Relaxed structures: TiN(001) on V-ended V2AlC(0001) (211 MAX structure)

The metal film is strained to fit the substrate, and the learned potential PET-MAD placed it. DFT then relaxed the substrate's upper half and the film's two nearest planes, with the rest of the film rigid.

The substrate's slab alone (24 Al, 24 C and 48 V atoms), relaxed in r2SCAN+rVV10:
96
Lattice="8.6399 0 0 2.88 9.9765 0 0 0 30.6345" pbc="T T F"
Al 2.881 1.662 5.5
Al 5.761 1.662 5.5
Al 8.641 1.662 5.5
Al 1.441 4.156 5.5
Al 4.321 4.156 5.5
Al 7.201 4.156 5.5
Al 2.881 6.65 5.5
Al 5.761 6.65 5.5
Al 8.641 6.65 5.5
Al 4.321 9.144 5.5
Al 7.201 9.144 5.5
Al 10.081 9.144 5.5
V 1.44 0.832 7.651
V 4.32 0.832 7.651
V 7.199 0.832 7.651
V 2.88 3.326 7.651
V 5.76 3.326 7.651
V 8.639 3.326 7.651
V 4.32 5.82 7.651
V 7.2 5.82 7.651
V 10.079 5.82 7.651
V 2.88 8.314 7.651
V 5.76 8.314 7.651
V 8.639 8.314 7.651
C 0 0 8.779
C 2.88 0 8.779
C 5.76 0 8.779
C 1.44 2.494 8.779
C 4.32 2.494 8.779
C 7.2 2.494 8.779
C 2.88 4.988 8.779
C 5.76 4.988 8.779
C 8.64 4.988 8.779
C 4.32 7.482 8.779
C 7.2 7.482 8.779
C 10.08 7.482 8.779
V 2.88 1.663 9.905
V 5.76 1.663 9.905
V 8.64 1.663 9.905
V 1.44 4.157 9.905
V 4.32 4.157 9.905
V 7.2 4.157 9.905
V 2.88 6.651 9.905
V 5.76 6.651 9.905
V 8.64 6.651 9.905
V 4.32 9.145 9.905
V 7.2 9.145 9.905
V 10.08 9.145 9.905
Al 1.44 0.831 12.056
Al 4.32 0.831 12.056
Al 7.2 0.831 12.056
Al 2.88 3.325 12.056
Al 5.76 3.325 12.056
Al 8.64 3.325 12.056
Al 4.32 5.82 12.056
Al 7.2 5.82 12.056
Al 10.08 5.82 12.056
Al 2.88 8.314 12.056
Al 5.76 8.314 12.056
Al 8.64 8.314 12.056
V 2.878 1.661 14.214
V 5.758 1.661 14.214
V 8.638 1.661 14.214
V 1.438 4.155 14.214
V 4.318 4.155 14.214
V 7.198 4.155 14.214
V 2.878 6.649 14.214
V 5.758 6.649 14.214
V 8.638 6.649 14.214
V 4.318 9.144 14.214
V 7.198 9.144 14.214
V 10.078 9.144 14.214
C 1.438 2.492 15.363
C 4.318 2.492 15.363
C 7.198 2.492 15.363
C 2.878 4.986 15.363
C 5.758 4.986 15.363
C 8.638 4.986 15.363
C 4.318 7.48 15.363
C 7.198 7.48 15.363
C 10.078 7.48 15.363
C 5.758 9.974 15.363
C 8.638 9.974 15.363
C 11.518 9.974 15.363
V 1.438 0.829 16.409
V 4.318 0.829 16.409
V 7.198 0.829 16.409
V 2.878 3.323 16.409
V 5.758 3.323 16.409
V 8.637 3.323 16.409
V 4.318 5.817 16.409
V 7.198 5.817 16.409
V 10.077 5.817 16.409
V 2.878 8.311 16.409
V 5.758 8.311 16.409
V 8.637 8.311 16.409

The strained film alone (40 N and 40 Ti atoms), relaxed in r2SCAN+rVV10:
80
Lattice="8.6399 0 0 2.88 9.9765 0 0 0 30.6345" pbc="T T F"
N 2.225 1.804 18.588
N 6.545 1.804 18.588
N 4.529 3.799 18.588
N 8.849 3.799 18.588
N 2.513 5.794 18.588
N 6.833 5.794 18.588
N 4.817 7.79 18.588
N 9.137 7.79 18.588
N 7.121 9.785 18.588
N 11.441 9.785 18.588
Ti 4.386 1.804 18.753
Ti 8.706 1.804 18.753
Ti 2.37 3.799 18.753
Ti 6.69 3.799 18.753
Ti 4.674 5.794 18.753
Ti 8.994 5.794 18.753
Ti 2.658 7.79 18.753
Ti 6.978 7.79 18.753
Ti 4.962 9.785 18.753
Ti 9.281 9.785 18.753
Ti 2.226 1.804 20.773
N 4.386 1.804 20.762
Ti 6.546 1.804 20.773
N 8.706 1.804 20.762
N 2.37 3.8 20.762
Ti 4.53 3.8 20.773
N 6.69 3.8 20.762
Ti 8.85 3.8 20.773
Ti 2.514 5.795 20.773
N 4.674 5.795 20.762
Ti 6.834 5.795 20.773
N 8.994 5.795 20.762
N 2.658 7.79 20.762
Ti 4.818 7.79 20.773
N 6.978 7.79 20.762
Ti 9.138 7.79 20.773
N 4.962 9.786 20.762
Ti 7.122 9.786 20.773
N 9.282 9.786 20.762
Ti 11.442 9.786 20.773
N 2.225 1.804 22.906
Ti 4.385 1.804 22.906
N 6.545 1.804 22.906
Ti 8.705 1.804 22.906
Ti 2.369 3.799 22.906
N 4.529 3.799 22.906
Ti 6.689 3.799 22.906
N 8.849 3.799 22.906
N 2.513 5.795 22.906
Ti 4.673 5.795 22.906
N 6.833 5.795 22.906
Ti 8.993 5.795 22.906
Ti 2.657 7.79 22.906
N 4.817 7.79 22.906
Ti 6.977 7.79 22.906
N 9.137 7.79 22.906
Ti 4.961 9.785 22.906
N 7.121 9.785 22.906
Ti 9.281 9.785 22.906
N 11.441 9.785 22.906
Ti 2.225 1.804 25.018
N 4.385 1.804 25.018
Ti 6.545 1.804 25.018
N 8.705 1.804 25.018
N 2.369 3.799 25.018
Ti 4.529 3.799 25.018
N 6.689 3.799 25.018
Ti 8.849 3.799 25.018
Ti 2.513 5.795 25.018
N 4.673 5.795 25.018
Ti 6.833 5.795 25.018
N 8.993 5.795 25.018
N 2.657 7.79 25.018
Ti 4.817 7.79 25.018
N 6.977 7.79 25.018
Ti 9.137 7.79 25.018
N 4.961 9.785 25.018
Ti 7.121 9.785 25.018
N 9.281 9.785 25.018
Ti 11.441 9.785 25.018
